Relaxed point defects in WHfLi2O6 (Pc)

Each is one defect in a periodic cell, named by the atoms that it adds and removes. Nearby atoms may have rearranged, and its site needn't be the most stable one. Unless it was free, the lattice is the bulk crystal's, which may come from another functional.

One O vacancy (Hf8Li16O47W8), relaxed in r2SCAN:
79
Lattice="7.0182 -5.2422 5.5542 7.0182 5.2422 5.5542 -7.9718 15.7267 5.5778" pbc="T T T"
O 0.372 2.435 1.806
Li 1.973 1.238 2.526
W -0.199 3.952 2.658
Hf 3.495 -1.313 2.772
O 2.989 2.291 3.829
O -0.834 5.47 3.942
O 3.756 -0.382 4.63
O -3.846 9.966 4.814
O 3.859 4.854 4.887
Li 5.411 -1.305 5.117
Li 1.549 3.928 5.459
W -0.474 6.607 5.452
Hf 3.223 1.278 5.642
Hf 3.264 6.664 5.647
Hf -4.239 11.792 5.591
O 5.221 1.907 5.692
O 1.212 5.911 5.752
Li -2.476 9.151 5.823
Li 4.804 3.877 6.178
O 2.602 2.949 6.73
O 2.513 8.213 6.667
O -1.09 10.279 6.741
O -4.96 13.375 6.705
O 6.426 -0.276 6.756
O 6.423 5.035 6.754
O 7.309 2.468 7.139
O -0.213 7.743 7.102
O -0.209 12.899 7.36
O -4.165 16.26 7.445
O 3.455 5.679 7.512
O 3.468 10.92 7.511
Li 9.122 1.41 7.909
Li 5.174 6.531 7.911
Li -2.339 11.811 7.874
Li 5.105 1.28 8.035
Li 1.588 6.569 7.985
Li 1.577 11.866 8.038
W 6.82 3.883 8.223
W -0.689 9.137 8.222
W -0.749 14.433 8.175
O 4.99 3.34 8.281
Hf 3.065 9.122 8.332
Hf 3.022 3.945 8.46
O 5.052 8.515 8.481
O -2.505 13.803 8.472
O 8.527 -0.663 8.587
O 8.475 4.616 8.556
O 0.982 9.824 8.572
Hf 10.605 -1.12 8.729
Li -3.106 17.14 8.738
O 9.849 2.336 9.466
O 6.163 5.529 9.496
O 2.31 7.549 9.47
O -1.326 10.793 9.514
O -1.405 15.98 9.537
O 2.266 12.822 9.613
O 7.025 2.787 9.881
O -0.513 13.359 10.139
O 7.035 8.089 10.164
O 3.334 9.903 10.259
Li 1.153 14.469 10.487
Li 1.317 8.938 10.649
Li 5.051 9.071 10.618
Li 8.84 3.885 10.658
W 6.521 6.509 10.976
Hf 2.861 11.549 11.047
W -0.969 11.788 10.98
W -0.955 17.078 10.981
O 4.727 12.4 11.155
O 8.218 5.868 11.307
O 4.761 7.159 11.298
O 0.74 11.216 11.321
O 0.703 16.355 11.303
O 12.275 1.981 11.351
O 5.947 10.199 12.259
O 2.979 16.107 13.034
O 4.491 13.829 13.85
O 7.946 9.861 14.14
O 6.551 13.249 15.46
